Relaxed surfaces of Mg2V2O7 (P21/c)

Miller indices refer to the conventional cell with roughly a = 6.6 Å, b = 8.4 Å, c = 9.5 Å, beta = 100.6°. A slab's termination, or an adsorbate's site, needn't be the most stable one. Unless it was free, the lattice is the bulk crystal's, which may come from another functional.

A (010) slab (16 Mg, 56 O and 16 V atoms), relaxed in r2SCAN+rVV10:
88
Lattice="6.5746 0 0 1.7223 9.2588 0 0 0 33.2975" pbc="T T F"
O 2.619 3.372 6.918
V 2.966 3.443 8.46
O 4.671 3.573 8.777
O 2.833 1.728 9.244
O 6.066 6.386 9.227
O 7.003 8.948 9.229
O 1.848 4.466 9.302
Mg 6.368 4.395 9.352
Mg 4.927 1.605 9.531
O 6.772 2.309 9.767
V 6.75 7.585 10.14
V 1.6 1.79 10.542
O 1.634 7 10.866
Mg 1.909 4.99 11.315
O 1.344 0.318 11.362
O 6.462 4.611 11.39
O 3.887 5.541 11.428
Mg 3.495 7.557 11.416
O 5.514 8.117 11.446
O 4.677 1.456 11.486
O 2.13 2.953 11.651
V 5.143 4.923 12.404
V 4.236 0.278 12.537
O 3.073 7.573 13.403
Mg 1.021 0.35 13.504
O 2.989 0.928 13.502
O 4.635 3.507 13.484
O 2.052 5.032 13.45
O 5.575 6.07 13.487
O 7.309 9.203 13.516
Mg 2.557 2.969 13.657
O 0.603 2.338 13.9
V 2.446 6.357 14.405
V 5.832 2.915 14.732
O 7.666 6.921 15.233
Mg 5.715 6.306 15.489
O 0.975 0.066 15.556
O 2.684 3.227 15.647
O 3.651 5.771 15.649
O 5.289 8.322 15.639
Mg 7.26 8.93 15.56
O 5.202 1.706 15.731
O 6.24 4.264 15.66
V 4.019 8.982 16.562
V 3.158 4.353 16.735
O 2.789 1.142 17.648
O 6.063 6.335 17.566
O 7.101 8.893 17.637
O 4.428 3.692 17.658
Mg 6.398 4.301 17.737
O 1.836 4.696 17.741
O 3.545 7.856 17.651
Mg 4.854 1.676 17.809
O 6.805 2.291 18.064
V 6.693 7.544 18.565
V 1.585 1.727 18.893
O 1.464 6.968 19.397
Mg 3.418 7.598 19.64
O 1.19 0.403 19.847
O 4.714 1.44 19.811
O 6.448 4.574 19.781
Mg 1.882 4.979 19.793
O 3.85 5.557 19.796
O 5.496 8.137 19.813
O 2.212 2.943 19.894
V 5.097 4.908 20.76
V 4.282 0.293 20.893
O 2.992 7.583 21.647
O 5.538 6.085 21.811
O 3.026 0.912 21.87
Mg 2.633 2.927 21.882
O 4.653 3.487 21.851
O 2.205 4.947 21.935
O 7.323 9.24 21.907
Mg 1.047 0.361 21.982
O 0.773 2.37 22.432
V 2.461 6.419 22.755
V 5.889 2.956 23.158
O 7.633 6.938 23.531
Mg 5.788 6.235 23.766
Mg 7.229 9.025 23.946
O 2.709 9.096 23.995
O 5.205 1.757 24.07
O 6.142 4.318 24.068
O 3.694 6.358 24.054
O 5.532 8.202 24.52
V 3.827 8.073 24.837
O 3.48 8.002 26.379

A (10-1) slab (16 Mg, 56 O and 16 V atoms), relaxed in r2SCAN+rVV10:
88
Lattice="8.3576 0 0 0 10.4533 0 0 0 27.0154" pbc="T T F"
O 7.658 4.488 7.071
O 1.207 2.597 7.621
O 2.901 0.273 7.875
V 8.278 3.67 8.279
O 5.428 8.887 8.42
O 7.566 7.308 8.568
Mg 3.519 9.044 8.582
V 2.106 1.515 8.696
O 2.964 7.082 8.75
O 4.742 4.867 8.9
Mg 0.995 6.672 8.879
O 7.05 2.661 9.059
O 0.689 4.822 9.351
Mg 5.157 2.945 9.519
V 6.445 8.121 9.481
O 0.953 0.829 9.668
O 3.198 2.474 9.656
V 3.975 6.021 9.767
Mg 7.378 0.897 9.988
O 5.321 0.903 10.236
O 7.241 9.32 10.4
O 5.253 7.096 10.529
O 3.129 9.48 10.539
O 1.079 7.284 10.803
O 3.023 5.218 10.915
Mg 0.905 5.251 11.322
V 4.332 0.144 11.363
O 5.178 3.457 11.485
Mg 3.145 3.197 11.597
O 7.258 5.163 11.578
V 2.016 8.458 11.616
O 1.096 3.253 11.849
O 7.646 1.168 11.965
O 3.484 1.269 12.282
O 5.269 9.58 12.331
Mg 7.334 9.622 12.436
V 6.173 4.376 12.515
O 3.098 7.67 12.552
O 1.015 9.402 12.605
Mg 5.108 7.507 12.711
V 0.16 2.288 12.871
O 7.191 7.654 13.04
O 5.247 5.542 13.333
O 1.085 5.775 13.381
O 7.273 3.381 13.634
O 3.11 3.613 13.682
O 1.166 1.502 13.975
V 8.197 6.868 14.144
Mg 3.249 1.648 14.304
O 7.343 10.206 14.41
O 5.26 1.486 14.463
V 2.185 4.779 14.501
Mg 1.024 9.987 14.579
O 4.874 7.886 14.733
O 3.088 10.029 14.685
O 0.712 7.987 15.05
O 7.261 5.903 15.166
V 6.342 0.698 15.399
O 1.1 3.992 15.437
Mg 5.213 5.958 15.418
O 3.179 5.698 15.53
Mg 7.453 3.904 15.693
V 4.025 9.012 15.652
O 5.335 3.938 16.101
O 7.278 1.871 16.212
O 3.105 2.059 16.486
O 5.229 10.129 16.476
O 1.117 10.289 16.615
O 3.036 8.252 16.78
Mg 0.98 8.258 17.028
V 4.383 3.135 17.248
O 7.405 8.327 17.347
O 5.16 6.682 17.36
V 1.912 1.035 17.535
Mg 3.201 6.211 17.496
O 7.668 4.334 17.665
O 1.308 6.494 17.956
Mg 7.362 2.484 18.136
O 3.615 4.288 18.115
O 5.393 2.074 18.265
V 6.251 7.64 18.32
Mg 4.839 0.111 18.433
O 0.791 1.848 18.448
O 2.93 0.269 18.595
V 0.08 5.486 18.736
O 5.457 8.882 19.141
O 7.151 6.559 19.395
O 0.699 4.668 19.944
